Relaxed structures from a DFT study of Sr in place of Pb at the 180° domain wall on (100) in tetragonal PbTiO3

They can include metastable forms and reference structures, such as a clean host or a free molecule. Learned potentials proposed many of the starting structures, and made any amorphous part.

The defect with the wall at one place (O108Pb35SrTi36), relaxed in r2SCAN+rVV10:
180
Lattice="8.2658 0 0 0 7.8106 0 0.0004 0.0001 35.1343" pbc="T T T"
Pb 4.102 0.195 0.003
Pb 8.239 0.196 0
O 2.034 1.867 0.001
O 6.171 1.867 0
Pb 4.104 4.1 0.002
Pb 8.239 4.101 -0.001
O 2.036 5.773 0.001
O 6.168 5.772 0.001
O 0.074 1.921 1.923
O 4.209 1.92 1.921
Ti 1.886 2.007 1.946
Ti 6.021 2.007 1.946
O 0.075 5.825 1.922
O 4.208 5.826 1.922
Ti 1.887 5.912 1.946
Ti 6.02 5.913 1.946
O 2.147 3.88 1.966
O 6.279 3.88 1.966
O 2.147 7.785 1.965
O 6.279 7.785 1.965
Pb 3.766 0.033 3.905
Pb 7.899 0.032 3.906
O 2.187 1.925 3.907
O 6.318 1.925 3.907
Pb 3.766 3.938 3.906
Pb 7.899 3.938 3.906
O 2.186 5.831 3.907
O 6.319 5.831 3.907
O 0.093 1.934 5.858
O 4.226 1.934 5.859
Ti 1.865 1.958 5.858
Ti 5.998 1.958 5.859
O 2.189 3.891 5.858
O 6.321 3.891 5.858
O 0.093 5.839 5.858
O 4.226 5.839 5.858
Ti 1.865 5.863 5.859
Ti 5.998 5.863 5.858
O 2.188 7.796 5.858
O 6.322 7.796 5.859
Pb 3.765 0.033 7.811
Pb 7.899 0.032 7.811
O 2.186 1.926 7.809
O 6.318 1.926 7.809
Pb 3.765 3.937 7.811
Pb 7.899 3.938 7.811
O 2.185 5.83 7.809
O 6.318 5.831 7.809
O 2.146 7.785 9.749
O 6.281 7.785 9.749
O 0.074 1.922 9.795
O 4.208 1.919 9.795
Ti 1.885 2.008 9.772
Ti 6.019 2.007 9.771
O 2.148 3.879 9.751
O 6.278 3.88 9.751
O 0.075 5.825 9.794
O 4.208 5.827 9.795
Ti 1.886 5.913 9.771
Ti 6.019 5.913 9.771
Pb 4.097 0.198 11.716
Pb 8.232 0.197 11.716
O 2.035 1.867 11.715
O 6.171 1.866 11.716
Pb 4.097 4.102 11.714
Pb 8.233 4.104 11.717
O 2.037 5.772 11.715
O 6.17 5.774 11.716
O 3.997 1.922 13.634
O 8.129 1.921 13.639
O 3.997 5.827 13.636
O 8.129 5.827 13.638
Ti 2.185 2.008 13.661
Ti 6.318 2.008 13.659
O 1.925 3.88 13.678
O 6.058 3.88 13.681
Ti 2.186 5.913 13.661
Ti 6.317 5.913 13.659
O 1.926 7.785 13.679
O 6.058 7.786 13.683
Pb 0.306 0.029 15.619
Pb 4.437 0.03 15.621
O 1.89 1.927 15.621
O 6.014 1.928 15.622
Pb 0.306 3.935 15.621
Pb 4.437 3.934 15.621
O 1.89 5.83 15.621
O 6.015 5.832 15.622
O 3.977 1.938 17.578
O 8.111 1.936 17.558
Ti 2.205 1.95 17.575
Ti 6.342 1.951 17.568
O 1.882 3.892 17.574
O 6.014 3.892 17.576
O 3.977 5.841 17.579
O 8.111 5.843 17.559
Ti 2.206 5.857 17.575
Ti 6.341 5.855 17.568
O 1.888 7.797 17.572
O 6.013 7.798 17.573
O 1.874 1.941 19.522
O 6.025 1.935 19.527
Pb 0.324 3.902 19.53
Pb 4.433 3.902 19.526
O 1.873 5.839 19.523
O 6.024 5.847 19.527
Pb 0.311 7.807 19.527
Pb 4.436 7.808 19.522
Ti 2.204 1.929 21.495
O 3.981 1.948 21.481
Ti 6.338 1.944 21.472
O 8.109 1.882 21.519
O 1.863 3.892 21.468
O 6.04 3.893 21.486
O 3.981 5.837 21.481
Ti 6.338 5.848 21.472
Ti 2.204 5.866 21.494
O 8.109 5.902 21.52
O 1.904 7.797 21.465
O 6.029 7.798 21.498
O 1.898 1.948 23.425
O 6.036 1.909 23.425
Pb 0.315 3.897 23.426
Pb 4.432 3.899 23.426
O 1.898 5.834 23.425
O 6.035 5.876 23.425
Sr 0.141 7.8 23.425
Pb 4.405 7.804 23.425
O 8.109 1.883 25.33
O 8.109 5.902 25.329
Ti 2.204 1.928 25.356
O 3.981 1.948 25.369
Ti 6.338 1.943 25.378
O 1.863 3.892 25.38
O 6.04 3.893 25.364
O 3.981 5.836 25.369
Ti 6.338 5.848 25.378
Ti 2.205 5.865 25.357
O 1.905 7.797 25.385
O 6.03 7.798 25.352
O 1.874 1.942 27.327
O 6.025 1.935 27.323
Pb 0.325 3.899 27.322
Pb 4.433 3.901 27.325
O 1.874 5.839 27.327
O 6.025 5.847 27.323
Pb 0.311 7.805 27.324
Pb 4.436 7.807 27.329
Ti 2.206 1.949 29.276
O 3.978 1.937 29.272
O 8.112 1.937 29.291
Ti 6.342 1.951 29.282
O 1.883 3.891 29.276
O 6.014 3.892 29.275
O 3.978 5.841 29.272
O 8.111 5.843 29.291
Ti 2.206 5.856 29.276
Ti 6.342 5.855 29.282
O 1.888 7.797 29.277
O 6.014 7.797 29.277
Pb 0.307 0.027 31.232
Pb 4.439 0.028 31.23
O 1.891 1.927 31.229
O 6.015 1.927 31.228
Pb 0.307 3.933 31.231
Pb 4.438 3.933 31.23
O 1.89 5.831 31.229
O 6.016 5.832 31.229
O 3.998 1.92 33.216
O 8.13 1.921 33.212
Ti 2.187 2.006 33.19
Ti 6.319 2.006 33.193
O 1.926 3.88 33.172
O 6.058 3.88 33.169
O 3.999 5.826 33.215
O 8.129 5.825 33.213
Ti 2.188 5.911 33.19
Ti 6.318 5.912 33.192
O 1.926 7.785 33.171
O 6.059 7.785 33.168

The defect with the wall at one place (O108Pb35SrTi36), relaxed in r2SCAN+rVV10:
180
Lattice="8.2658 0 0 0 7.8106 0 0.0004 0.0001 35.1343" pbc="T T T"
Pb 4.107 0.197 0.006
Pb 8.236 0.197 0.008
O 2.04 1.867 0.006
O 6.175 1.865 0.005
Pb 4.106 4.102 0.005
Pb 8.238 4.102 0.007
O 2.04 5.771 0.006
O 6.175 5.772 0.005
O 0.08 1.919 1.928
O 4.212 1.921 1.924
Ti 1.892 2.006 1.949
O 0.081 5.827 1.928
O 4.212 5.824 1.924
Ti 1.892 5.912 1.949
Ti 6.023 2.007 1.951
O 2.151 3.879 1.971
O 6.285 3.879 1.968
Ti 6.023 5.911 1.951
O 2.154 7.784 1.972
O 6.282 7.784 1.97
Pb 3.772 0.028 3.912
Pb 7.903 0.028 3.91
O 2.194 1.927 3.912
O 6.319 1.927 3.911
Pb 3.772 3.933 3.912
Pb 7.903 3.933 3.911
O 2.195 5.83 3.912
O 6.319 5.83 3.911
O 0.098 1.937 5.849
O 0.098 5.842 5.849
Ti 1.867 1.95 5.859
O 4.231 1.937 5.869
Ti 6.003 1.948 5.865
O 2.195 3.891 5.866
O 6.326 3.891 5.864
O 4.231 5.841 5.868
Ti 1.867 5.854 5.859
Ti 6.003 5.855 5.865
O 2.194 7.797 5.862
O 6.322 7.797 5.862
O 2.184 1.935 7.817
O 6.335 1.941 7.813
Pb 3.776 3.899 7.816
Pb 7.884 3.896 7.819
O 2.183 5.847 7.817
O 6.335 5.84 7.813
Pb 3.772 7.805 7.814
Pb 7.898 7.804 7.817
O 0.099 1.883 9.809
Ti 1.87 1.943 9.763
O 4.228 1.947 9.771
Ti 6.004 1.927 9.786
O 2.168 3.893 9.775
O 6.345 3.892 9.759
Ti 1.87 5.847 9.763
O 4.228 5.838 9.771
O 0.099 5.901 9.811
Ti 6.004 5.864 9.784
O 2.179 7.798 9.788
O 6.304 7.797 9.755
O 2.171 1.908 11.715
O 6.31 1.947 11.715
Pb 3.776 3.898 11.717
Pb 7.894 3.898 11.716
O 6.311 5.834 11.715
O 2.173 5.875 11.715
Pb 3.803 7.802 11.716
Sr 8.066 7.801 11.716
O 0.099 1.882 13.621
Ti 6.004 1.928 13.646
O 0.099 5.9 13.62
Ti 6.004 5.865 13.646
O 2.178 7.798 13.642
Ti 1.87 1.944 13.669
O 4.227 1.947 13.659
O 2.168 3.893 13.654
O 6.344 3.891 13.671
Ti 1.87 5.848 13.669
O 4.227 5.837 13.658
O 6.303 7.797 13.675
O 2.183 1.934 15.613
O 6.334 1.94 15.617
Pb 3.776 3.901 15.616
Pb 7.883 3.902 15.613
O 2.183 5.846 15.613
O 6.334 5.837 15.617
Pb 3.772 7.807 15.619
Pb 7.897 7.809 15.614
O 0.097 1.935 17.581
O 4.23 1.937 17.561
Ti 6.002 1.95 17.566
Ti 1.866 1.951 17.573
O 2.193 3.891 17.564
O 6.326 3.891 17.566
O 0.097 5.842 17.581
O 4.23 5.841 17.561
Ti 1.866 5.855 17.573
Ti 6.002 5.857 17.566
O 2.194 7.797 17.567
O 6.32 7.796 17.567
Pb 3.771 0.028 19.521
Pb 7.902 0.029 19.522
O 2.192 1.927 19.518
O 6.318 1.926 19.519
Pb 3.771 3.934 19.521
Pb 7.902 3.934 19.521
O 2.193 5.831 19.518
O 6.317 5.83 19.519
O 0.079 1.92 21.503
O 4.21 1.919 21.504
Ti 1.89 2.007 21.482
Ti 6.021 2.006 21.48
O 2.151 3.879 21.458
O 6.28 3.879 21.461
O 0.078 5.825 21.502
O 4.21 5.826 21.505
Ti 1.89 5.911 21.482
Ti 6.021 5.912 21.48
O 2.149 7.784 21.457
O 6.283 7.784 21.46
Pb 4.106 0.197 23.426
Pb 8.238 0.196 23.424
O 2.039 1.866 23.424
O 6.171 1.866 23.425
Pb 4.109 4.101 23.428
Pb 8.238 4.103 23.426
O 2.037 5.772 23.424
O 6.173 5.771 23.425
O 3.999 1.92 25.346
O 8.133 1.919 25.345
O 3.999 5.824 25.345
O 8.133 5.825 25.346
Ti 2.188 2.008 25.37
Ti 6.322 2.007 25.369
O 1.928 3.879 25.389
O 6.061 3.879 25.389
Ti 2.188 5.913 25.37
Ti 6.322 5.913 25.37
O 1.928 7.784 25.39
O 6.061 7.784 25.39
Pb 0.309 0.034 27.331
Pb 4.443 0.035 27.33
O 1.889 1.924 27.331
O 6.023 1.924 27.331
Pb 0.309 3.939 27.331
Pb 4.443 3.939 27.33
O 1.89 5.829 27.331
O 6.022 5.829 27.331
O 3.982 1.933 29.282
O 8.115 1.933 29.282
Ti 2.211 1.959 29.283
Ti 6.344 1.959 29.283
O 1.886 3.89 29.282
O 6.02 3.889 29.282
O 3.982 5.838 29.282
O 8.115 5.838 29.282
Ti 2.211 5.864 29.283
Ti 6.343 5.864 29.283
O 1.887 7.795 29.282
O 6.019 7.795 29.282
Pb 0.31 0.034 31.236
Pb 4.444 0.034 31.237
O 1.89 1.924 31.233
O 6.023 1.924 31.233
Pb 0.31 3.94 31.236
Pb 4.443 3.939 31.236
O 1.89 5.829 31.233
O 6.023 5.829 31.233
O 4.001 1.918 33.218
O 8.135 1.921 33.218
Ti 2.19 2.007 33.195
Ti 6.323 2.008 33.196
O 1.932 3.879 33.175
O 6.061 3.879 33.175
O 4.001 5.826 33.219
O 8.135 5.823 33.218
Ti 2.189 5.913 33.195
Ti 6.323 5.912 33.196
O 1.928 7.784 33.175
O 6.065 7.784 33.174

The defect with the wall at one place (O108Pb35SrTi36), relaxed in r2SCAN+rVV10:
180
Lattice="8.2658 0 0 0 7.8106 0 0.0004 0.0001 35.1343" pbc="T T T"
Pb 4.107 0.199 0.004
Pb 8.24 0.199 0.003
O 2.036 1.868 0.003
O 6.169 1.869 0.003
Pb 4.107 4.104 0.005
Pb 8.24 4.104 0.004
O 2.036 5.774 0.003
O 6.169 5.773 0.003
O 0.076 1.922 1.925
O 4.209 1.922 1.924
Ti 1.888 2.009 1.949
Ti 6.021 2.009 1.949
O 0.076 5.827 1.925
O 4.209 5.827 1.925
Ti 1.888 5.915 1.949
Ti 6.021 5.915 1.949
O 2.148 3.881 1.967
O 6.28 3.881 1.969
O 2.147 7.786 1.969
O 6.28 7.786 1.968
Pb 3.767 0.035 3.909
Pb 7.9 0.034 3.909
O 2.187 1.927 3.91
O 6.32 1.926 3.91
Pb 3.767 3.939 3.909
Pb 7.901 3.939 3.908
O 2.186 5.831 3.909
O 6.321 5.833 3.909
O 0.093 1.936 5.86
O 4.227 1.935 5.859
Ti 1.865 1.959 5.862
Ti 5.999 1.959 5.862
O 2.191 3.892 5.862
O 6.322 3.892 5.859
O 0.094 5.84 5.861
O 4.226 5.841 5.857
Ti 1.866 5.864 5.861
Ti 5.998 5.863 5.862
O 2.19 7.797 5.859
O 6.322 7.797 5.862
Pb 3.767 0.032 7.81
Pb 7.891 0.029 7.813
O 2.19 1.927 7.811
O 6.317 1.93 7.812
Pb 3.766 3.934 7.811
Pb 7.894 3.936 7.815
O 2.192 5.835 7.812
O 6.316 5.831 7.812
O 6.294 7.787 9.747
O 0.076 1.929 9.796
O 4.21 1.921 9.804
Ti 1.882 2.004 9.776
Ti 6.018 2.007 9.78
O 2.158 3.884 9.753
O 6.283 3.883 9.756
O 0.079 5.824 9.791
O 4.21 5.833 9.81
Ti 1.884 5.908 9.772
Ti 6.017 5.906 9.78
O 2.159 7.789 9.76
Pb 4.013 0.19 11.702
Pb 8.182 0.187 11.701
O 2.055 1.879 11.709
O 6.198 1.86 11.718
Pb 4.018 4.091 11.72
Pb 8.234 4.1 11.728
O 2.044 5.766 11.712
O 6.207 5.794 11.718
O 4.002 1.927 13.648
O 4.003 5.821 13.643
O 8.133 1.877 13.671
Ti 2.178 1.996 13.688
Ti 6.316 2.008 13.655
O 1.912 3.876 13.663
O 6.092 3.882 13.687
Ti 2.178 5.932 13.685
Ti 6.311 5.909 13.65
O 8.134 5.873 13.682
O 1.954 7.786 13.664
O 6.101 7.786 13.724
Sr 0.128 0.01 15.602
Pb 4.408 0.033 15.612
O 1.898 1.935 15.614
O 6.045 1.906 15.617
Pb 0.307 3.927 15.619
Pb 4.436 3.939 15.618
O 1.895 5.831 15.612
O 6.037 5.854 15.62
Ti 2.201 1.932 17.541
O 8.11 1.889 17.52
Ti 2.202 5.872 17.548
O 8.111 5.902 17.509
O 6.031 7.799 17.54
O 3.979 1.946 17.55
Ti 6.339 1.951 17.565
O 1.862 3.894 17.566
O 6.039 3.894 17.56
O 3.98 5.836 17.552
Ti 6.338 5.856 17.564
O 1.902 7.798 17.575
O 1.874 1.946 19.515
O 6.022 1.935 19.512
Pb 0.323 3.897 19.512
Pb 4.433 3.9 19.514
O 1.874 5.84 19.514
O 6.024 5.85 19.512
Pb 0.31 7.806 19.515
Pb 4.436 7.806 19.519
Ti 2.206 1.943 21.463
O 3.977 1.941 21.457
Ti 6.341 1.945 21.469
O 8.11 1.94 21.473
O 1.882 3.894 21.466
O 6.014 3.894 21.464
Ti 2.205 5.849 21.464
O 3.976 5.846 21.457
Ti 6.342 5.849 21.468
O 8.11 5.848 21.475
O 1.887 7.799 21.465
O 6.014 7.799 21.468
O 1.888 1.94 23.42
O 6.014 1.941 23.419
Pb 0.305 3.898 23.422
Pb 4.436 3.898 23.42
O 1.888 5.846 23.42
O 6.013 5.845 23.419
Pb 0.305 7.804 23.423
Pb 4.436 7.803 23.42
Ti 2.209 1.945 25.373
O 3.978 1.941 25.375
Ti 6.34 1.945 25.375
O 8.109 1.941 25.371
O 1.885 3.894 25.373
O 6.016 3.894 25.372
O 3.978 5.846 25.375
Ti 6.34 5.85 25.375
O 8.11 5.846 25.371
Ti 2.208 5.85 25.374
O 1.885 7.799 25.374
O 6.016 7.799 25.372
O 1.884 1.939 27.327
O 6.019 1.94 27.327
Pb 0.306 3.903 27.328
Pb 4.438 3.903 27.327
O 1.884 5.844 27.327
O 6.019 5.844 27.327
Pb 0.306 7.808 27.327
Pb 4.438 7.808 27.327
O 3.979 1.938 29.284
O 8.112 1.938 29.285
Ti 2.208 1.952 29.283
Ti 6.341 1.952 29.283
O 1.884 3.893 29.279
O 6.017 3.893 29.28
O 3.979 5.843 29.284
O 8.112 5.843 29.285
Ti 2.208 5.858 29.283
Ti 6.341 5.858 29.283
O 1.885 7.798 29.279
O 6.017 7.798 29.278
Pb 0.307 0.031 31.234
Pb 4.44 0.031 31.234
O 1.888 1.928 31.231
O 6.02 1.927 31.232
Pb 0.307 3.936 31.233
Pb 4.44 3.937 31.234
O 1.888 5.833 31.232
O 6.02 5.834 31.232
O 3.998 1.922 33.217
O 8.131 1.922 33.217
Ti 2.187 2.009 33.195
Ti 6.32 2.009 33.194
O 1.926 3.881 33.173
O 6.06 3.881 33.172
O 3.998 5.828 33.217
O 8.131 5.828 33.217
Ti 2.187 5.914 33.194
Ti 6.32 5.914 33.195
O 1.926 7.787 33.172
O 6.059 7.787 33.173

The defect with the wall at one place (O108Pb35SrTi36), relaxed in r2SCAN+rVV10:
180
Lattice="8.2658 0 0 0 7.8106 0 0.0004 0.0001 35.1343" pbc="T T T"
Pb 4.102 0.199 0.006
Pb 8.235 0.198 0.007
O 2.041 1.869 0.002
O 6.174 1.87 0.002
Pb 4.102 4.104 0.007
Pb 8.235 4.104 0.006
O 2.041 5.775 0.002
O 6.174 5.775 0.002
O 0.078 1.925 1.922
O 4.211 1.923 1.923
Ti 1.889 2.01 1.948
Ti 6.022 2.01 1.948
O 0.078 5.828 1.922
O 4.211 5.83 1.922
Ti 1.889 5.915 1.948
Ti 6.022 5.916 1.948
O 2.151 3.883 1.966
O 6.282 3.882 1.966
O 2.149 7.788 1.966
O 6.284 7.788 1.965
Pb 3.769 0.033 3.91
Pb 7.901 0.033 3.911
O 2.187 1.929 3.908
O 6.321 1.929 3.908
Pb 3.769 3.937 3.911
Pb 7.901 3.938 3.911
O 2.187 5.834 3.908
O 6.321 5.835 3.908
O 0.094 1.939 5.855
O 4.227 1.939 5.853
Ti 1.865 1.954 5.859
Ti 5.998 1.954 5.86
O 2.189 3.894 5.86
O 6.322 3.894 5.859
O 0.095 5.845 5.855
O 4.227 5.845 5.853
Ti 1.865 5.859 5.859
Ti 5.997 5.859 5.859
O 2.189 7.8 5.859
O 6.322 7.8 5.859
Pb 3.765 0.001 7.816
Pb 7.897 0 7.815
O 2.188 1.939 7.812
O 6.318 1.94 7.812
Pb 3.765 3.907 7.816
Pb 7.897 3.908 7.816
O 2.189 5.845 7.812
O 6.318 5.845 7.812
O 0.092 1.942 9.767
O 4.224 1.939 9.772
Ti 1.862 1.952 9.768
Ti 5.995 1.95 9.77
O 2.188 3.894 9.764
O 6.32 3.895 9.763
O 0.093 5.844 9.765
O 4.223 5.844 9.77
Ti 1.863 5.857 9.768
Ti 5.992 5.856 9.77
O 2.186 7.8 9.765
O 6.317 7.8 9.763
Pb 3.757 0.03 11.726
Pb 7.895 0.021 11.717
O 2.183 1.934 11.716
O 6.32 1.935 11.714
Pb 3.757 3.919 11.728
Pb 7.889 3.922 11.716
O 2.178 5.836 11.717
O 6.318 5.837 11.716
O 0.067 1.918 13.704
O 4.214 1.921 13.701
Ti 1.864 1.985 13.687
Ti 6.027 1.99 13.687
O 2.135 3.888 13.672
O 6.281 3.887 13.669
O 4.204 5.835 13.708
O 0.072 5.867 13.725
Ti 1.881 5.894 13.675
Ti 6.016 5.902 13.68
O 2.125 7.792 13.668
O 6.298 7.79 13.664
Sr 8.232 0.042 15.617
Pb 4.104 0.165 15.617
O 2.02 1.875 15.616
O 6.17 1.871 15.617
Pb 8.248 4.023 15.627
Pb 4.11 4.055 15.623
O 2 5.824 15.621
O 6.188 5.826 15.611
O 3.982 1.923 17.529
O 8.129 1.921 17.525
Ti 2.171 1.987 17.546
Ti 6.333 1.985 17.547
O 3.993 5.835 17.521
O 8.125 5.865 17.503
O 1.909 3.888 17.558
O 6.058 3.888 17.556
Ti 2.182 5.903 17.555
Ti 6.316 5.895 17.559
O 1.898 7.791 17.567
O 6.072 7.792 17.563
Pb 0.304 0.021 19.521
Pb 4.443 0.029 19.515
O 1.878 1.936 19.517
O 6.016 1.935 19.515
Pb 0.311 3.921 19.523
Pb 4.443 3.918 19.514
O 1.881 5.837 19.515
O 6.021 5.836 19.514
Ti 2.206 1.95 21.465
O 3.977 1.939 21.458
O 8.11 1.942 21.463
Ti 6.34 1.952 21.467
O 1.882 3.895 21.466
O 6.013 3.894 21.466
O 3.978 5.845 21.46
O 8.109 5.844 21.465
Ti 2.209 5.856 21.465
Ti 6.339 5.856 21.467
O 1.884 7.799 21.466
O 6.016 7.8 21.464
O 1.885 1.941 23.419
O 6.016 1.94 23.419
Pb 0.305 3.903 23.424
Pb 4.437 3.903 23.424
O 1.886 5.846 23.419
O 6.015 5.846 23.419
Pb 0.305 7.807 23.425
Pb 4.438 7.808 23.423
Ti 2.208 1.946 25.374
O 3.978 1.942 25.373
Ti 6.341 1.946 25.375
O 8.11 1.941 25.372
O 1.884 3.895 25.372
O 6.017 3.895 25.371
O 3.978 5.847 25.373
O 8.11 5.847 25.371
Ti 2.208 5.851 25.375
Ti 6.341 5.851 25.375
O 1.884 7.8 25.372
O 6.017 7.8 25.371
O 1.885 1.94 27.326
O 6.019 1.94 27.326
Pb 0.307 3.903 27.329
Pb 4.439 3.903 27.329
O 1.885 5.846 27.326
O 6.019 5.845 27.326
Pb 0.306 7.808 27.329
Pb 4.439 7.808 27.329
O 3.98 1.939 29.283
O 8.113 1.939 29.283
Ti 2.209 1.953 29.283
Ti 6.342 1.953 29.283
O 1.885 3.894 29.277
O 6.018 3.894 29.277
O 3.98 5.844 29.283
O 8.113 5.844 29.284
Ti 2.209 5.858 29.283
Ti 6.342 5.858 29.283
O 1.886 7.799 29.277
O 6.018 7.799 29.277
Pb 0.308 0.031 31.235
Pb 4.441 0.031 31.235
O 1.889 1.929 31.23
O 6.022 1.928 31.23
Pb 0.308 3.937 31.235
Pb 4.441 3.937 31.236
O 1.889 5.833 31.23
O 6.022 5.834 31.23
O 4 1.924 33.215
O 8.133 1.922 33.215
Ti 2.189 2.009 33.194
Ti 6.322 2.008 33.194
O 1.928 3.882 33.171
O 6.064 3.882 33.17
O 4 5.827 33.215
O 8.133 5.829 33.215
Ti 2.189 5.914 33.194
Ti 6.322 5.914 33.194
O 1.93 7.787 33.17
O 6.062 7.788 33.171

The defect with the wall at one place (O108Pb35SrTi36), relaxed in r2SCAN+rVV10:
180
Lattice="8.2658 0 0 0 7.8106 0 0.0004 0.0001 35.1343" pbc="T T T"
Pb 4.105 0.197 0.006
Pb 8.237 0.196 0.006
O 2.043 1.867 0.002
O 6.175 1.867 0.002
Pb 4.105 4.102 0.006
Pb 8.237 4.101 0.006
O 2.043 5.772 0.002
O 6.175 5.772 0.002
O 0.08 1.921 1.921
O 4.213 1.921 1.923
Ti 1.892 2.007 1.947
Ti 6.025 2.007 1.948
O 0.08 5.827 1.921
O 4.213 5.826 1.923
Ti 1.891 5.913 1.947
Ti 6.025 5.912 1.948
O 2.152 3.88 1.966
O 6.285 3.88 1.965
O 2.152 7.785 1.966
O 6.285 7.785 1.966
Pb 3.772 0.029 3.91
Pb 7.904 0.029 3.911
O 2.19 1.926 3.908
O 6.324 1.927 3.907
Pb 3.772 3.934 3.91
Pb 7.904 3.934 3.911
O 2.19 5.832 3.908
O 6.324 5.832 3.907
O 0.099 1.937 5.856
O 4.231 1.937 5.853
Ti 1.87 1.95 5.859
Ti 6.001 1.95 5.86
O 2.193 3.892 5.86
O 6.325 3.892 5.859
O 0.099 5.843 5.856
O 4.231 5.842 5.853
Ti 1.87 5.855 5.859
Ti 6.001 5.855 5.86
O 2.193 7.797 5.861
O 6.325 7.797 5.858
O 2.195 1.939 7.813
O 6.321 1.938 7.812
Pb 3.771 3.901 7.816
Pb 7.902 3.9 7.817
O 2.196 5.842 7.813
O 6.32 5.843 7.812
Pb 3.771 7.805 7.816
Pb 7.902 7.805 7.816
O 0.098 1.938 9.758
Ti 1.866 1.944 9.765
O 4.231 1.94 9.775
Ti 6.002 1.943 9.772
O 2.193 3.892 9.768
O 6.326 3.892 9.765
O 0.097 5.845 9.756
Ti 1.866 5.849 9.766
O 4.232 5.843 9.775
Ti 6.002 5.85 9.771
O 2.194 7.798 9.763
O 6.32 7.797 9.765
O 2.184 1.932 11.72
O 6.333 1.942 11.716
Pb 3.774 3.901 11.722
Pb 7.883 3.898 11.725
O 2.182 5.848 11.72
O 6.333 5.837 11.718
Pb 3.771 7.808 11.718
Pb 7.897 7.808 11.724
O 0.095 1.885 13.71
O 4.226 1.943 13.681
Ti 6.005 1.934 13.694
Ti 1.867 1.953 13.67
O 2.166 3.891 13.671
O 6.345 3.891 13.665
O 4.226 5.833 13.68
O 0.095 5.9 13.723
Ti 1.869 5.856 13.67
Ti 6.003 5.873 13.687
O 2.175 7.797 13.692
O 6.303 7.796 13.656
Pb 3.798 0.037 15.625
Sr 8.077 0.011 15.632
O 2.16 1.901 15.615
O 6.307 1.932 15.618
Pb 3.77 3.943 15.622
Pb 7.899 3.931 15.618
O 6.31 5.827 15.619
O 2.168 5.851 15.613
Ti 6.027 1.996 17.545
O 2.112 3.88 17.544
O 0.07 5.87 17.548
O 2.101 7.784 17.508
O 0.071 1.875 17.561
O 4.203 1.923 17.583
Ti 1.887 2.007 17.58
O 6.29 3.873 17.568
O 4.201 5.818 17.588
Ti 1.893 5.909 17.583
Ti 6.025 5.932 17.55
O 6.25 7.784 17.567
Pb 0.023 0.187 19.534
Pb 4.193 0.193 19.535
O 2.004 1.858 19.515
O 6.147 1.875 19.524
Pb 4.192 4.09 19.519
Pb 8.243 4.101 19.511
O 1.993 5.792 19.515
O 6.16 5.764 19.52
O 3.993 1.921 21.428
O 8.129 1.927 21.436
O 3.994 5.83 21.421
O 8.125 5.824 21.442
Ti 2.186 2.007 21.455
Ti 6.323 2.003 21.458
O 1.919 3.881 21.475
O 6.046 3.883 21.479
Ti 2.188 5.907 21.454
Ti 6.32 5.908 21.463
O 1.91 7.785 21.485
O 6.045 7.788 21.472
Pb 0.314 0.026 23.425
Pb 4.437 0.03 23.428
O 1.888 1.93 23.42
O 6.015 1.926 23.421
Pb 0.31 3.933 23.422
Pb 4.438 3.931 23.427
O 1.89 5.83 23.421
O 6.013 5.835 23.421
O 3.979 1.937 25.369
O 8.112 1.937 25.368
Ti 2.208 1.952 25.372
Ti 6.342 1.951 25.372
O 1.885 3.892 25.374
O 6.016 3.892 25.371
O 3.979 5.842 25.37
O 8.111 5.842 25.366
Ti 2.209 5.856 25.372
Ti 6.341 5.857 25.373
O 1.885 7.797 25.371
O 6.016 7.797 25.373
Pb 0.308 0 27.329
Pb 4.441 0.001 27.329
O 1.886 1.936 27.325
O 6.019 1.937 27.325
Pb 0.308 3.906 27.329
Pb 4.441 3.905 27.329
O 1.885 5.842 27.325
O 6.02 5.841 27.325
O 3.981 1.936 29.283
O 8.114 1.936 29.283
Ti 2.21 1.952 29.282
Ti 6.343 1.952 29.282
O 1.886 3.891 29.276
O 6.019 3.891 29.277
O 3.981 5.841 29.282
O 8.114 5.842 29.283
Ti 2.21 5.857 29.282
Ti 6.343 5.857 29.282
O 1.886 7.797 29.277
O 6.019 7.797 29.276
Pb 0.309 0.03 31.235
Pb 4.442 0.03 31.235
O 1.89 1.926 31.23
O 6.023 1.926 31.23
Pb 0.309 3.935 31.235
Pb 4.442 3.935 31.235
O 1.89 5.831 31.23
O 6.023 5.831 31.23
O 4.002 1.92 33.215
O 8.135 1.92 33.215
Ti 2.191 2.007 33.194
Ti 6.324 2.007 33.193
O 1.931 3.879 33.17
O 6.064 3.88 33.17
O 4.002 5.825 33.215
O 8.135 5.825 33.215
Ti 2.191 5.912 33.193
Ti 6.324 5.912 33.194
O 1.931 7.785 33.17
O 6.064 7.785 33.17
